Relaxed structures from a DFT study of As on Ga's site at the Ga core of the Frank partial of vacancy type in GaAs (F-43m)

They can include metastable forms and reference structures, such as a clean host or a free molecule. Learned potentials proposed many of the starting structures, and made any amorphous part.

The defect in the dipole's cell (As309Ga307, charge -1, net moment 1 μB), relaxed in r2SCAN:
616
Lattice="21.3215 -21.2769 -1.8854 20.0624 21.2769 1.9412 0 0 16.0337" pbc="T T T"
Ga 26.295 -11.024 0.027
As 26.301 -8.566 0.028
Ga 21.705 -7.747 0.049
Ga 28.548 -7.573 -0.002
As 33.086 -7.486 0.023
Ga 7.864 -6.644 0.048
As 21.708 -5.306 0.045
As 28.529 -5.166 -0.017
Ga 24.007 -4.526 0.021
As 7.913 -4.174 0.036
Ga 10.276 -3.62 -0.029
Ga 3.354 -2.959 0.035
As 24.07 -2.096 -0.017
As 3.5 -0.473 0.047
As 19.111 -18.343 0.098
Ga 21.496 -17.578 0.099
As 21.588 -15.115 0.076
Ga 23.945 -14.331 0.062
Ga 16.965 -14.081 0.082
As 23.975 -11.868 0.051
As 17.012 -11.621 0.074
Ga 19.356 -10.939 0.067
Ga 12.429 -10.404 0.082
As 19.383 -8.493 0.062
As 12.444 -7.95 0.093
Ga 14.813 -7.391 0.061
Ga 35.277 -6.269 0.058
As 14.845 -4.96 0.062
Ga 17.191 -4.331 0.067
Ga 30.551 -3.784 0.071
As 35.282 -3.741 0.061
Ga 37.637 -2.856 0.063
As 17.243 -1.913 0.091
Ga 19.56 -1.179 0.069
Ga 12.697 -0.597 0.096
As 37.723 -0.359 0.056
As 30.55 0.529 0.109
Ga 14.956 2.11 0.217
Ga 29.863 -1.65 0.921
As 12.599 1.734 0.87
Ga 9.475 7.574 1.79
As 27.543 -1.968 1.904
As 7.361 6.188 1.941
As 14.097 7.646 1.925
As 9.533 10.031 1.882
Ga 11.697 11.314 1.905
Ga 27.461 -14.282 2.038
As 27.475 -11.78 2.041
Ga 29.682 -10.609 2.02
As 29.75 -8.15 2.032
Ga 25.15 -7.762 2.034
Ga 31.922 -6.874 2.048
As 25.134 -5.319 2.03
Ga 27.384 -4.381 1.966
As 31.93 -4.411 2.038
As 4.505 -3.839 2.037
Ga 6.893 -3.168 2.038
Ga 23.027 -1.263 2.038
As 7.172 -0.654 2.026
As 34.072 -0.292 2.046
Ga 4.814 0.318 2.025
As 22.996 1.168 2.039
Ga 31.952 1.166 2.018
Ga 25.31 1.929 2.016
As 4.97 2.82 2.014
Ga 7.376 3.611 2.02
As 32.203 3.604 2.027
Ga 34.589 4.076 2.03
As 25.313 4.341 2.022
As 18.541 4.517 2.043
Ga 27.662 4.902 2.026
Ga 20.831 5.294 2.025
As 34.676 6.552 2.018
As 27.729 7.341 2.013
As 20.849 7.735 1.994
Ga 30.102 7.864 2.014
Ga 23.165 8.469 1.999
Ga 16.341 8.577 1.965
As 30.123 10.321 2.005
As 23.19 10.915 1.986
As 16.311 11.019 1.954
Ga 25.529 11.595 1.993
Ga 18.615 11.861 1.969
As 25.563 14.044 1.983
As 18.639 14.317 1.962
Ga 20.978 15.1 1.972
As 21.047 17.56 1.965
As 22.683 -18.407 2.108
Ga 17.945 -17.489 2.102
As 25.121 -15.144 2.07
As 18.07 -15.008 2.086
Ga 20.429 -14.274 2.083
As 20.484 -11.812 2.07
As 13.549 -11.331 2.077
Ga 22.819 -11.04 2.058
Ga 15.902 -10.712 2.078
As 22.842 -8.586 2.052
As 15.924 -8.263 2.077
As 8.957 -7.571 2.06
Ga 18.273 -7.62 2.068
Ga 11.306 -6.967 2.068
As 18.297 -5.184 2.07
As 11.321 -4.483 2.072
Ga 20.614 -4.451 2.056
Ga 13.729 -4.117 2.067
Ga 34.034 -2.968 2.063
As 20.705 -2.017 2.058
As 13.7 -1.722 2.075
Ga 16.078 -1.081 2.079
Ga 38.959 0.452 2.058
As 16.257 1.31 2.091
Ga 18.526 2.087 2.059
Ga 13.997 5.254 2.128
As 11.572 4.743 2.538
As 30.628 -1.638 3.28
As 12.744 1.496 3.385
As 10.852 6.881 3.664
Ga 12.903 8.272 3.907
As 12.895 10.702 3.927
Ga 26.289 -11.009 4.046
As 26.305 -8.542 4.044
As 12.446 -7.939 4.049
Ga 28.534 -7.491 4.028
As 28.481 -5.066 4.033
Ga 24.024 -4.519 4.046
Ga 3.354 -2.962 4.033
As 24.172 -2.092 4.045
Ga 26.501 -1.264 4.042
Ga 19.56 -1.174 4.044
As 3.505 -0.477 4.005
Ga 1.167 0.396 4.002
Ga 35.37 0.514 4.032
As 26.393 1.121 4.04
Ga 21.87 2.007 4.044
Ga 15.042 2.105 4.026
As 8.554 2.613 4.048
As 35.627 3.054 4.041
Ga 3.751 3.655 4
As 28.762 4.062 4.043
As 21.92 4.443 4.034
Ga 24.23 5.174 4.039
Ga 17.435 5.34 4.045
As 31.211 6.955 4.033
Ga 33.58 7.486 4.028
As 24.276 7.608 4.003
As 17.442 7.773 3.988
Ga 26.616 8.261 3.992
Ga 19.739 8.58 3.999
As 26.643 10.698 3.992
As 19.751 11.029 3.979
Ga 29.014 11.246 4.007
Ga 15.133 11.764 3.957
Ga 22.078 11.79 3.987
As 15.152 14.242 3.95
As 22.122 14.248 3.978
Ga 24.474 14.963 3.988
Ga 17.467 15.126 3.963
As 17.506 17.595 3.956
Ga 19.872 18.396 3.964
As 19.976 20.874 3.955
As 19.113 -18.343 4.111
Ga 21.499 -17.58 4.113
As 21.589 -15.115 4.09
Ga 23.945 -14.33 4.078
Ga 16.951 -14.102 4.088
As 23.973 -11.863 4.065
As 17.006 -11.637 4.079
Ga 19.352 -10.945 4.075
Ga 12.435 -10.394 4.066
As 19.386 -8.496 4.07
Ga 21.71 -7.747 4.059
As 33.094 -7.51 4.067
Ga 14.811 -7.371 4.087
Ga 7.856 -6.641 4.064
Ga 35.278 -6.276 4.066
As 21.722 -5.303 4.058
As 14.836 -4.935 4.094
Ga 17.187 -4.327 4.074
As 7.897 -4.167 4.067
Ga 30.649 -3.94 4.084
As 35.288 -3.742 4.06
Ga 37.641 -2.852 4.072
As 17.243 -1.909 4.06
Ga 12.701 -0.79 4.132
As 37.721 -0.354 4.062
As 30.674 0.597 4.064
As 19.565 1.258 4.087
As 15.173 4.497 4.088
Ga 31.137 4.504 4.062
Ga 10.265 -3.645 4.178
Ga 8.245 0.112 4.15
Ga 11.029 3.089 4.252
As 10.346 -1.225 4.815
Ga 28.587 1.765 4.832
Ga 9.561 7.332 5.788
As 9.598 9.877 5.832
As 7.35 6.15 5.903
As 13.998 7.516 5.941
Ga 11.701 11.284 5.943
Ga 27.496 -14.303 6.049
As 27.491 -11.795 6.037
Ga 29.716 -10.653 5.952
As 29.768 -8.173 6.001
As 4.469 -3.854 6.046
Ga 22.98 -1.274 6.029
Ga 4.666 0.339 6.035
As 22.947 1.157 6.045
Ga 25.235 1.887 6.047
As 4.953 2.822 6.003
Ga 7.377 3.603 6.02
Ga 34.543 4.029 6.047
As 25.348 4.321 6.026
Ga 27.683 5.025 6.019
Ga 20.813 5.285 6.039
As 34.657 6.516 6.035
As 27.715 7.43 6.012
As 20.86 7.728 5.999
Ga 30.104 7.884 6.031
Ga 16.253 8.509 5.982
Ga 23.173 8.471 6.003
As 30.129 10.336 6.017
As 23.19 10.914 5.992
As 16.287 10.972 5.966
Ga 25.534 11.576 6.001
Ga 18.594 11.838 5.979
As 25.561 14.031 5.995
As 18.63 14.301 5.969
Ga 20.971 15.092 5.977
As 21.045 17.555 5.968
As 22.694 -18.406 6.121
Ga 17.938 -17.492 6.112
As 25.14 -15.145 6.079
As 18.062 -15.011 6.096
Ga 20.421 -14.276 6.091
As 20.479 -11.813 6.08
As 13.534 -11.32 6.083
Ga 22.814 -11.039 6.068
Ga 15.895 -10.733 6.083
As 22.841 -8.583 6.065
As 15.922 -8.288 6.078
Ga 25.15 -7.754 6.052
As 8.969 -7.577 6.067
Ga 18.267 -7.63 6.075
Ga 11.354 -7.095 6.081
Ga 31.903 -6.808 6.055
As 25.142 -5.31 6.057
As 18.288 -5.196 6.074
As 11.406 -4.667 6.085
Ga 20.603 -4.461 6.06
Ga 27.391 -4.352 6.093
As 31.92 -4.295 6.101
Ga 13.741 -4.014 6.1
Ga 6.834 -3.168 6.068
Ga 34.089 -2.961 6.069
As 20.659 -2.028 6.053
As 27.668 -1.948 6.136
As 13.848 -1.569 6.138
Ga 16.196 -1.038 6.077
As 6.922 -0.637 6.087
As 34.166 -0.343 6.066
Ga 38.967 0.451 6.068
Ga 32.003 0.893 6.107
As 16.056 1.365 6.131
Ga 18.391 2.103 6.074
As 32.172 3.43 6.053
As 18.511 4.53 6.068
Ga 13.902 5.069 6.074
As 12.108 3.429 6.386
As 10.378 -1.189 7.341
Ga 28.613 1.783 7.312
As 10.707 6.859 7.844
Ga 29.509 -1.713 7.942
Ga 12.84 8.184 7.945
Ga 26.29 -11.034 8.047
As 26.293 -8.579 8.05
Ga 28.543 -7.613 8.033
As 28.528 -5.214 8.046
Ga 10.276 -3.619 7.987
Ga 26.306 -1.289 8.044
Ga 8.333 0.208 7.965
Ga 1.164 0.397 8.042
As 26.385 1.109 8.044
As 19.566 1.254 8.046
Ga 21.868 2.007 8.049
As 8.586 2.821 8.048
Ga 3.771 3.655 8.009
As 28.736 4.095 8.016
As 21.926 4.443 8.035
Ga 31.123 4.469 8.041
Ga 24.233 5.178 8.012
As 31.208 6.931 8.031
Ga 33.568 7.489 8.034
As 24.272 7.61 8.012
As 17.45 7.773 7.983
Ga 26.614 8.253 8.033
Ga 19.745 8.577 7.992
As 12.888 10.64 7.95
As 26.64 10.691 8.015
As 19.751 11.025 7.984
Ga 29.008 11.243 8.019
Ga 15.117 11.747 7.963
Ga 22.075 11.786 7.993
As 15.15 14.234 7.96
As 22.112 14.242 7.985
Ga 24.46 14.953 7.992
Ga 17.467 15.122 7.971
As 17.51 17.595 7.964
Ga 19.881 18.399 7.972
As 20.001 20.878 7.963
As 19.109 -18.346 8.118
Ga 21.494 -17.58 8.117
As 21.585 -15.118 8.094
Ga 23.942 -14.335 8.08
Ga 16.942 -14.108 8.1
As 23.971 -11.873 8.068
As 16.998 -11.643 8.091
Ga 19.344 -10.953 8.084
Ga 12.426 -10.409 8.099
As 19.375 -8.505 8.08
As 12.441 -7.953 8.109
Ga 21.697 -7.757 8.069
As 33.082 -7.47 8.065
Ga 14.809 -7.395 8.077
Ga 7.863 -6.642 8.064
Ga 35.282 -6.27 8.077
As 21.698 -5.316 8.068
As 14.84 -4.963 8.077
Ga 23.996 -4.539 8.061
Ga 17.186 -4.333 8.079
As 7.912 -4.172 8.052
Ga 30.561 -3.859 8.085
As 35.294 -3.743 8.083
Ga 3.354 -2.959 8.053
Ga 37.648 -2.858 8.083
As 24.032 -2.11 8.068
As 17.229 -1.915 8.093
Ga 19.541 -1.178 8.063
Ga 12.697 -0.596 8.108
As 3.499 -0.473 8.064
As 37.727 -0.36 8.078
As 30.548 0.471 8.051
Ga 35.377 0.504 8.082
As 35.623 3.039 8.052
As 15.113 4.515 8.118
Ga 17.39 5.343 8.077
Ga 14.955 2.112 8.23
Ga 10.732 4.355 8.162
As 12.599 1.735 8.884
Ga 9.476 7.574 9.801
As 14.1 7.643 9.95
As 9.534 10.032 9.888
Ga 11.695 11.323 9.937
Ga 29.694 -10.625 10.033
As 29.77 -8.169 10.049
Ga 27.42 -4.366 10.039
As 27.722 -1.942 10.032
Ga 22.918 -1.25 10.049
As 7.174 -0.654 10.043
Ga 4.816 0.318 10.041
As 4.971 2.819 10.03
Ga 7.377 3.61 10.036
As 25.298 4.35 10.038
Ga 27.647 4.905 10.042
Ga 20.829 5.296 10.038
As 7.362 6.187 9.956
As 34.648 6.507 10.038
As 27.726 7.343 10.025
As 20.848 7.737 10.009
Ga 30.101 7.853 10.036
Ga 23.163 8.473 10.012
Ga 16.344 8.576 9.983
As 30.121 10.313 10.023
As 23.189 10.917 10.001
As 16.313 11.018 9.973
Ga 25.529 11.594 10.007
Ga 18.617 11.86 9.986
As 25.563 14.044 9.998
As 18.641 14.317 9.979
Ga 20.979 15.099 9.989
As 21.047 17.56 9.982
As 22.684 -18.409 10.125
Ga 17.935 -17.496 10.12
As 25.121 -15.147 10.086
As 18.062 -15.016 10.104
Ga 20.423 -14.279 10.099
Ga 27.462 -14.287 10.053
As 20.479 -11.816 10.087
As 27.477 -11.787 10.057
As 13.541 -11.345 10.092
Ga 22.816 -11.043 10.074
Ga 15.893 -10.724 10.094
As 22.842 -8.587 10.07
As 15.915 -8.273 10.093
Ga 25.152 -7.756 10.056
As 8.955 -7.569 10.075
Ga 18.262 -7.629 10.084
Ga 11.305 -6.967 10.083
Ga 31.901 -6.784 10.067
As 25.155 -5.309 10.054
As 18.281 -5.194 10.085
As 11.319 -4.483 10.088
Ga 20.593 -4.459 10.071
As 31.899 -4.28 10.076
Ga 13.727 -4.118 10.083
As 4.506 -3.84 10.054
Ga 6.894 -3.168 10.055
Ga 34.061 -2.947 10.078
As 20.628 -2.022 10.068
As 13.695 -1.722 10.088
Ga 16.071 -1.081 10.088
As 34.072 -0.319 10.071
Ga 38.958 0.45 10.081
Ga 31.86 0.956 10.081
As 22.983 1.177 10.056
As 16.255 1.309 10.104
Ga 25.304 1.942 10.051
Ga 18.522 2.087 10.072
As 32.152 3.449 10.056
Ga 34.534 4.017 10.053
As 18.54 4.518 10.057
Ga 13.999 5.252 10.149
As 11.572 4.745 10.556
As 12.744 1.496 11.401
As 10.85 6.885 11.679
Ga 12.901 8.274 11.929
Ga 28.521 -7.581 12.04
As 28.515 -5.193 12.038
As 24.025 -2.113 12.026
Ga 26.302 -1.298 12.029
As 3.507 -0.478 12.021
Ga 1.168 0.394 12.019
Ga 15.044 2.101 12.043
Ga 3.751 3.653 12.017
As 31.206 6.918 12.043
Ga 33.567 7.47 12.044
As 24.271 7.618 12.018
As 17.445 7.771 12.006
Ga 26.613 8.264 12.007
Ga 19.741 8.578 12.017
As 12.895 10.706 11.952
As 26.642 10.7 12.007
As 19.753 11.027 11.996
Ga 29.013 11.248 12.02
Ga 15.135 11.765 11.975
Ga 22.079 11.79 12.004
As 15.153 14.243 11.971
As 22.122 14.247 11.995
Ga 24.475 14.962 12.004
Ga 17.469 15.124 11.981
As 17.509 17.593 11.977
Ga 19.875 18.395 11.983
As 19.976 20.873 11.974
As 19.112 -18.346 12.125
Ga 21.496 -17.584 12.128
As 21.584 -15.121 12.105
Ga 23.939 -14.34 12.093
Ga 16.941 -14.111 12.105
As 23.964 -11.877 12.081
As 16.998 -11.646 12.095
Ga 19.344 -10.954 12.091
Ga 26.278 -11.035 12.061
Ga 12.433 -10.394 12.08
As 26.285 -8.579 12.06
As 19.375 -8.506 12.086
As 12.444 -7.94 12.064
Ga 21.697 -7.759 12.074
As 33.072 -7.463 12.079
Ga 14.808 -7.374 12.102
Ga 7.856 -6.639 12.08
Ga 35.276 -6.268 12.084
As 21.698 -5.319 12.07
As 14.83 -4.937 12.111
Ga 23.996 -4.542 12.051
Ga 17.18 -4.33 12.091
As 7.898 -4.166 12.084
Ga 30.558 -3.85 12.063
As 35.284 -3.743 12.082
Ga 3.356 -2.963 12.051
Ga 37.638 -2.856 12.091
As 17.215 -1.911 12.08
Ga 19.521 -1.169 12.064
As 37.712 -0.358 12.081
As 30.538 0.469 12.1
Ga 35.355 0.504 12.071
As 26.388 1.103 12.05
As 19.555 1.261 12.104
Ga 21.857 2.015 12.059
As 8.554 2.614 12.065
As 35.616 3.039 12.061
As 28.73 4.086 12.066
As 21.913 4.45 12.051
As 15.177 4.492 12.106
Ga 31.118 4.452 12.072
Ga 24.222 5.188 12.055
Ga 17.438 5.338 12.063
Ga 10.266 -3.644 12.195
Ga 29.49 -1.707 12.152
Ga 12.705 -0.789 12.151
Ga 8.247 0.112 12.168
Ga 11.029 3.091 12.268
As 10.349 -1.224 12.835
Ga 28.601 1.789 12.83
Ga 9.561 7.33 13.806
As 27.644 -1.962 13.944
As 7.35 6.149 13.92
As 9.602 9.877 13.853
Ga 29.721 -10.659 13.978
As 29.779 -8.184 14.021
Ga 27.393 -4.371 14.017
Ga 22.925 -1.265 14.037
Ga 25.225 1.903 14.032
As 4.953 2.821 14.02
Ga 7.377 3.602 14.038
As 25.339 4.334 14.037
Ga 27.672 5.042 14.045
As 34.647 6.503 14.049
As 27.711 7.444 14.031
As 14.001 7.511 13.956
As 20.861 7.728 14.018
Ga 30.103 7.886 14.031
Ga 16.255 8.508 14
Ga 23.174 8.473 14.024
As 30.128 10.337 14.026
As 23.191 10.915 14.011
As 16.288 10.971 13.983
Ga 11.689 11.316 13.952
Ga 25.535 11.575 14.018
Ga 18.596 11.837 13.996
As 25.562 14.031 14.012
As 18.632 14.3 13.987
Ga 20.972 15.091 13.995
As 21.047 17.554 13.987
As 22.694 -18.407 14.137
Ga 17.94 -17.489 14.125
As 25.139 -15.146 14.095
As 18.065 -15.008 14.112
Ga 20.423 -14.275 14.106
Ga 27.496 -14.305 14.067
As 20.479 -11.813 14.096
As 27.492 -11.799 14.054
As 13.537 -11.313 14.098
Ga 22.813 -11.041 14.085
Ga 15.898 -10.728 14.098
As 22.838 -8.586 14.078
As 15.921 -8.285 14.094
Ga 25.146 -7.758 14.063
As 8.97 -7.577 14.082
Ga 18.265 -7.629 14.091
Ga 11.355 -7.095 14.097
Ga 31.886 -6.754 14.074
As 25.14 -5.315 14.053
As 18.283 -5.196 14.091
As 11.406 -4.667 14.103
Ga 20.596 -4.463 14.075
As 31.866 -4.241 14.095
Ga 13.741 -4.014 14.119
As 4.47 -3.854 14.064
Ga 6.835 -3.169 14.085
Ga 34.06 -2.961 14.086
As 20.621 -2.029 14.069
Ga 16.197 -1.039 14.109
As 6.924 -0.638 14.104
As 34.134 -0.346 14.089
Ga 4.667 0.338 14.052
Ga 38.965 0.448 14.084
Ga 31.921 0.83 14.114
As 22.939 1.164 14.056
Ga 18.39 2.102 14.096
As 32.15 3.39 14.067
Ga 34.519 4.012 14.063
As 18.512 4.529 14.088
Ga 13.903 5.064 14.09
Ga 20.814 5.285 14.06
As 13.848 -1.57 14.161
As 16.056 1.363 14.151
As 12.107 3.428 14.403
Ga 28.615 1.793 15.309
As 10.378 -1.189 15.362
Ga 26.349 -1.25 15.944
As 10.705 6.861 15.863
As 12.886 10.645 15.949
Ga 8.332 0.208 15.983
As 26.384 1.135 16.024
Ga 3.77 3.654 16.026
As 28.739 4.104 16.03
Ga 31.122 4.503 16.028
Ga 24.236 5.176 16.032
As 31.208 6.956 16.034
Ga 33.572 7.499 16.044
As 24.274 7.609 16.033
As 17.451 7.773 16.001
Ga 12.838 8.187 15.952
Ga 19.746 8.577 16.012
As 26.64 10.693 16.035
As 19.752 11.025 16.002
Ga 29.009 11.243 16.032
Ga 15.116 11.75 15.978
Ga 22.076 11.786 16.012
As 15.147 14.236 15.975
As 22.113 14.241 16.003
Ga 24.461 14.952 16.01
Ga 17.465 15.122 15.987
As 17.508 17.594 15.982
Ga 19.88 18.398 15.989
As 20.001 20.877 15.978
Ga 1.164 0.397 16.057
Ga 35.374 0.508 16.098
As 19.57 1.253 16.068
Ga 21.872 2.005 16.068
As 8.586 2.822 16.065
As 35.627 3.047 16.064
As 21.928 4.441 16.057
As 15.114 4.514 16.136
Ga 17.391 5.342 16.097
Ga 26.615 8.257 16.055
Ga 10.732 4.356 16.179
